Relaxed point defects in Li3MgAl7BeTe8Sb4 (P1)

Each is one defect in a periodic cell, named by the atoms that it adds and removes. Nearby atoms may have rearranged, and its site needn't be the most stable one. Unless it was free, the lattice is the bulk crystal's, which may come from another functional.

One Sb vacancy (Al14Be2Li6Mg2Sb7Te16, charge -4, atomic moments summing to 0.3 μB), loosely relaxed in r2SCAN+rVV10:
47
Lattice="-8.5634 -0.0012 7.1379 8.564 -0.0014 7.1386 2.1392 11.4356 -0.0021" pbc="T T T"
Sb 2.183 5.058 2.383
Te 4.226 8.725 2.547
Te 0.05 8.76 2.496
Te -0.049 1.388 2.665
Al -0.02 6.198 3.414
Al 2.161 2.617 3.483
Be -2.042 2.673 3.509
Li 2.14 10.24 3.526
Al 4.291 6.171 3.707
Te 6.528 2.622 5.936
Te -2.016 2.677 5.947
Te 2.339 2.904 6.026
Sb 8.364 6.267 6.043
Te -6.35 2.591 6.063
Sb -4.209 6.3 6.066
Sb 0.398 6.261 6.073
Al 3.562 5.851 6.211
Te -2.144 10.127 6.23
Te 6.354 10.062 6.25
Te 2.161 10.214 6.264
Al 4.109 8.299 6.827
Al -6.484 5.103 6.871
Al -1.925 5.121 6.946
Al 5.969 5.092 6.874
Al 0.08 8.727 6.915
Li -4.114 1.425 7.031
Li 4.356 1.383 6.954
Li 0.198 1.531 7.021
Al -4.311 8.736 7.044
Al 8.537 8.726 6.968
Li 8.576 1.369 7.085
Sb 2.202 5.09 9.432
Sb -2.168 4.92 9.635
Sb 6.429 4.908 9.606
Te 0.029 8.739 9.61
Te 4.234 8.749 9.604
Te -4.145 1.388 9.756
Te -0.03 1.411 9.778
Te 4.412 1.423 9.775
Al 0.016 6.167 10.5
Al 4.317 6.236 10.531
Mg 6.385 10.186 10.526
Be -2.041 2.649 10.641
Al 2.15 2.705 10.568
Mg -2.141 10.177 10.588
Li 2.152 10.219 10.552
Te 2.129 10.097 13.341

One interstitial Mg atom (Al14Be2Li6Mg3Sb8Te16, charge +1, atomic moments summing to 0.3 μB), loosely relaxed in r2SCAN+rVV10:
49
Lattice="-8.5634 -0.0012 7.1379 8.564 -0.0014 7.1386 2.1392 11.4356 -0.0021" pbc="T T T"
Sb 2.198 5.087 2.457
Te 0.103 8.807 2.462
Te 4.273 8.849 2.475
Te -0.036 1.427 2.701
Al -0.015 6.286 3.313
Al 4.366 6.334 3.322
Mg -2.073 10.227 3.408
Li 2.172 10.273 3.392
Al 2.161 2.622 3.459
Be -1.992 2.672 3.547
Te 6.515 2.606 5.912
Te -2.051 2.639 6.009
Sb -0.004 6.3 6.008
Sb 4.431 6.341 5.991
Sb -4.291 6.416 5.991
Te -6.359 2.609 6.09
Te 2.227 2.618 6.118
Te 2.187 9.937 6.088
Te -2.085 10.161 6.225
Te 6.473 10.195 6.232
Li 0.035 0.982 6.906
Al -6.391 5.084 6.914
Al -2.22 5.108 6.931
Al 2.255 5.163 6.89
Al 6.502 4.973 6.952
Al 0.033 8.731 7.005
Al 4.36 8.761 6.995
Al 8.642 8.809 6.966
Al -4.285 8.85 6.982
Li -4.175 1.383 7.083
Li 4.454 1.419 7.118
Li 8.573 1.403 7.133
Mg 0.022 3.561 7.925
Sb -2.113 4.934 9.611
Sb 6.468 4.895 9.623
Sb 2.197 5.094 9.568
Te 0.093 8.81 9.634
Te 4.282 8.827 9.618
Te -0.018 1.402 9.753
Te -4.137 1.455 9.786
Te 4.487 1.454 9.832
Al -0.007 6.29 10.48
Al 4.402 6.303 10.462
Al 2.228 2.621 10.614
Be -2.08 2.66 10.638
Mg -2.094 10.246 10.557
Li 2.189 10.23 10.589
Sb 0.023 6.347 13.159
Te 2.175 10.216 13.312

One interstitial Be atom (Al14Be3Li6Mg2Sb8Te16, charge +2), loosely relaxed in r2SCAN+rVV10:
49
Lattice="-8.5634 -0.0012 7.1379 8.564 -0.0014 7.1386 2.1392 11.4356 -0.0021" pbc="T T T"
Sb 2.269 5.083 2.405
Te 0.15 8.737 2.479
Te 4.364 8.747 2.483
Te 0.032 1.361 2.649
Al 2.355 2.602 3.268
Al 0.049 6.224 3.308
Al 4.473 6.235 3.317
Be -2.106 2.643 3.386
Li 2.26 10.138 3.433
Mg -2.05 10.153 3.384
Be 0.027 1.64 5.029
Te -2.027 2.585 5.871
Te 2.126 2.527 5.952
Te 6.341 2.641 5.972
Sb -4.144 6.288 5.969
Sb 4.369 6.332 5.991
Sb 0.109 6.365 5.976
Te -6.268 2.567 6.151
Te -2.066 10.12 6.197
Te 6.548 10.099 6.198
Te 2.227 10.3 6.166
Al 6.511 5.033 6.927
Al -6.315 5.065 6.87
Al 2.212 5.073 6.909
Al 4.35 8.802 6.943
Al -1.99 5.064 6.954
Al -4.203 8.72 6.988
Al 8.71 8.72 6.979
Al 0.115 8.821 6.959
Li -4.104 1.286 7.057
Li 4.323 1.279 7.055
Li -0.028 1.333 7.484
Sb -2.024 4.837 9.604
Sb 6.523 4.887 9.583
Sb 2.256 4.995 9.58
Te 0.205 8.745 9.587
Te 4.31 8.764 9.579
Te -3.995 1.363 9.746
Te 4.449 1.378 9.763
Te 0.007 1.336 10.046
Al 0.06 6.223 10.427
Al 4.438 6.248 10.426
Mg -1.99 10.142 10.527
Be -2 2.629 10.703
Al 2.23 2.564 10.668
Li 2.262 10.159 10.664
Sb 0.083 6.294 13.106
Te 2.255 10.101 13.372
Li -0.035 1.369 13.967

Sb in place of one Li atom (Al14Be2Li5Mg2Sb9Te16, charge +2), loosely relaxed in r2SCAN+rVV10:
48
Lattice="-8.5634 -0.0012 7.1379 8.564 -0.0014 7.1386 2.1392 11.4356 -0.0021" pbc="T T T"
Sb 2.209 5.065 2.405
Te 0.059 8.743 2.476
Te 4.313 8.762 2.457
Te -0.056 1.351 2.735
Al -0.012 6.243 3.306
Al 4.415 6.262 3.297
Li 2.188 10.071 3.404
Mg -2.12 10.174 3.419
Al 2.23 2.628 3.508
Be -2.137 2.667 3.504
Te -2.132 2.656 5.91
Te 6.341 2.652 5.917
Te -6.176 2.597 6.038
Sb 0.042 6.344 5.978
Sb -4.122 6.435 5.959
Sb 4.25 6.416 5.958
Te 2.2 2.587 6.11
Te 2.174 10.226 6.126
Te 6.501 10.091 6.205
Te -2.079 10.167 6.222
Al -6.239 5.178 6.843
Al -2.064 5.04 6.925
Al 2.168 5.075 6.896
Al 6.359 5.183 6.909
Al 0.098 8.799 6.945
Al 8.709 8.782 6.981
Al -4.298 8.865 6.957
Al 4.266 8.85 6.958
Li 4.328 1.242 7.119
Li -0.054 1.401 7.101
Li -4.036 1.284 7.189
Sb 8.585 3.096 7.59
Sb -2.08 4.878 9.59
Sb 6.436 4.907 9.582
Sb 2.189 5.057 9.569
Te 0.144 8.782 9.59
Te 4.231 8.809 9.599
Te -0.057 1.323 9.821
Te 4.408 1.401 9.796
Te -4.101 1.41 9.868
Al -0.008 6.272 10.418
Al 4.355 6.302 10.433
Al 2.12 2.57 10.478
Mg -2.058 10.155 10.544
Be -1.974 2.626 10.563
Li 2.176 10.206 10.745
Sb 0.055 6.32 13.106
Te 2.175 10.308 13.458

Sb in place of one Li atom (Al14Be2Li5Mg2Sb9Te16, charge +1, atomic moments summing to 0.5 μB), relaxed in r2SCAN+rVV10:
48
Lattice="-8.5634 -0.0012 7.1379 8.564 -0.0014 7.1386 2.1392 11.4356 -0.0021" pbc="T T T"
Sb 2.204 5.038 2.429
Te 0.067 8.741 2.465
Te 4.301 8.767 2.475
Te -0.074 1.299 2.959
Al -0.013 6.233 3.297
Al 4.394 6.259 3.324
Mg -2.105 10.184 3.409
Al 2.178 2.608 3.537
Li 2.18 10.068 3.464
Be -2.109 2.659 3.553
Te 6.242 2.727 5.787
Te -6.057 2.682 5.902
Te -2.111 2.696 5.958
Sb -4.204 6.437 5.991
Sb 0.039 6.359 5.971
Sb 4.334 6.402 5.994
Te 2.21 2.622 6.143
Te 6.488 10.135 6.22
Te -2.077 10.16 6.219
Te 2.185 10.203 6.18
Al -6.331 5.135 6.882
Al -2.097 5.097 6.92
Al 2.195 5.122 6.884
Al 6.462 5.117 6.945
Al 0.097 8.797 6.965
Al 4.283 8.831 6.986
Al 8.706 8.816 6.961
Al -4.306 8.87 6.971
Li -4.051 1.299 7.131
Li 4.358 1.296 7.091
Li -0.034 1.41 7.08
Sb 8.595 2.643 7.422
Sb -2.09 4.91 9.573
Sb 6.444 4.88 9.605
Sb 2.191 5.093 9.55
Te 0.13 8.794 9.611
Te 4.243 8.803 9.625
Te -0.06 1.349 9.795
Te -4.162 1.411 9.802
Te 4.445 1.402 9.765
Al 2.147 2.592 10.406
Al -0.011 6.276 10.434
Be -2.03 2.637 10.484
Al 4.378 6.283 10.463
Mg -2.078 10.178 10.552
Li 2.183 10.236 10.744
Sb 0.055 6.358 13.114
Te 2.185 10.343 13.469

Al in place of one Li atom (Al15Be2Li5Mg2Sb8Te16, charge +1, atomic moments summing to 0.3 μB), relaxed in r2SCAN+rVV10:
48
Lattice="-8.5634 -0.0012 7.1379 8.564 -0.0014 7.1386 2.1392 11.4356 -0.0021" pbc="T T T"
Te -0.031 1.454 2.499
Sb 2.218 5.107 2.451
Te 0.105 8.791 2.506
Te 4.308 8.787 2.508
Al 4.429 6.276 3.341
Al 2.228 2.635 3.401
Be -2.1 2.662 3.438
Al 0.008 6.267 3.361
Mg -2.107 10.202 3.429
Li 2.21 10.269 3.403
Te -2.057 2.525 5.857
Te 2.161 2.571 6.022
Te 6.391 2.775 5.951
Sb -4.151 6.215 5.989
Sb 0.045 6.319 6.03
Sb 4.331 6.376 6.015
Te -6.383 2.555 6.119
Te -2.139 10.094 6.237
Te 2.146 10.217 6.151
Te 6.452 10.165 6.235
Al -2.04 4.904 6.91
Al 2.206 5.044 6.892
Al -6.369 5.107 6.924
Al 8.44 1.452 6.951
Al 6.494 5.194 6.98
Al -4.259 8.641 7.013
Al 0.072 8.785 6.966
Al 4.234 8.824 6.977
Al 8.63 8.832 7.013
Li -4.117 1.307 7.062
Li -0.005 1.372 7.135
Li 4.339 1.375 7.058
Sb -2.078 4.884 9.592
Sb 6.488 4.922 9.616
Sb 2.21 5.048 9.584
Te 0.132 8.789 9.612
Te 4.257 8.795 9.629
Te -4.089 1.435 9.771
Te -0.063 1.374 9.846
Te 4.406 1.422 9.768
Al 0.004 6.267 10.427
Al 4.394 6.27 10.46
Al 2.138 2.578 10.562
Be -2.022 2.654 10.621
Mg -2.059 10.208 10.556
Li 2.19 10.243 10.654
Sb 0.077 6.4 13.116
Te 2.245 10.221 13.408

Mg in place of one Al atom (Al27Be4Li12Mg5Sb16Te32, charge -1), relaxed in r2SCAN+rVV10:
96
Lattice="0.0006 -0.0027 14.2765 6.4242 -11.4343 -7.1358 17.1274 -0.0002 0.0008" pbc="T T T"
Te 6.363 -10.02 -4.501
Te 10.84 -9.981 -4.521
Te 14.941 -10.02 -4.496
Te 19.404 -9.991 -4.496
Al 8.564 -8.838 -3.689
Al 17.135 -8.835 -3.693
Be 12.949 -8.788 -3.646
Be 21.496 -8.786 -3.645
Te 12.93 -8.829 -1.225
Te 21.472 -8.802 -1.222
Te 8.591 -8.861 -1.065
Te 17.179 -8.826 -1.068
Sb 6.473 -5.091 -1.121
Sb 10.779 -5.069 -1.135
Sb 15.007 -5.09 -1.122
Sb 19.342 -5.104 -1.129
Al 8.663 -6.367 -0.273
Al 4.35 -6.421 -0.209
Al 12.855 -6.431 -0.234
Al 17.169 -6.353 -0.243
Al 2.157 -2.657 -0.158
Al 6.507 -2.614 -0.192
Al 15.078 -2.617 -0.187
Mg 10.701 -2.497 -0.15
Li 6.401 -10.049 -0.051
Li 10.825 -10.015 -0.105
Li 19.386 -10.008 -0.093
Li 14.993 -10.031 -0.048
Sb 17.186 -6.355 2.444
Sb 8.642 -6.345 2.425
Sb 4.332 -6.528 2.465
Sb 12.874 -6.514 2.451
Te 2.136 -2.63 2.491
Te 6.519 -2.639 2.467
Te 15.087 -2.636 2.471
Te 6.369 -10.008 2.647
Te 10.842 -9.978 2.62
Te 14.934 -9.991 2.639
Te 19.399 -9.969 2.618
Te 10.678 -2.586 2.612
Al 6.431 -5.165 3.304
Al 14.972 -5.163 3.302
Al 19.381 -5.157 3.33
Al 10.818 -5.102 3.338
Al 8.572 -8.811 3.435
Al 17.132 -8.828 3.448
Mg 4.341 -1.197 3.389
Mg 12.886 -1.214 3.43
Li 17.165 -1.161 3.448
Be 12.936 -8.758 3.486
Be 21.497 -8.778 3.493
Li 8.583 -1.148 3.499
Te 12.893 -8.774 5.908
Te 21.49 -8.777 5.916
Sb 6.469 -5.087 5.99
Sb 10.775 -5.09 6.023
Sb 15.019 -5.094 5.99
Sb 19.342 -5.094 6.012
Te 8.611 -8.834 6.063
Te 17.175 -8.838 6.078
Te 4.337 -1.28 6.216
Te 17.18 -1.266 6.188
Te 8.612 -1.249 6.235
Te 12.911 -1.271 6.256
Al 4.35 -6.408 6.934
Al 8.62 -6.364 6.901
Al 12.895 -6.411 6.941
Al 17.175 -6.362 6.895
Li 10.825 -10.023 7.031
Al 15.076 -2.655 6.982
Al 2.161 -2.644 6.977
Al 6.514 -2.649 6.982
Al 10.724 -2.647 7.007
Li 6.418 -10.047 7.075
Li 14.946 -10.008 7.082
Li 19.414 -9.98 7.058
Sb 4.331 -6.534 9.607
Sb 12.9 -6.539 9.605
Sb 8.62 -6.37 9.579
Sb 17.186 -6.362 9.58
Te 6.516 -2.655 9.621
Te 15.1 -2.653 9.62
Te 2.144 -2.626 9.62
Te 10.713 -2.644 9.647
Al 6.422 -5.181 10.479
Al 10.818 -5.191 10.501
Al 14.983 -5.178 10.476
Al 19.38 -5.159 10.466
Mg 4.342 -1.189 10.55
Mg 12.919 -1.19 10.561
Li 17.176 -1.152 10.592
Li 8.595 -1.148 10.576
Te 17.215 -1.271 13.328
Te 13.038 -1.171 13.33
Te 8.453 -1.149 13.268
Te 4.295 -1.288 13.363
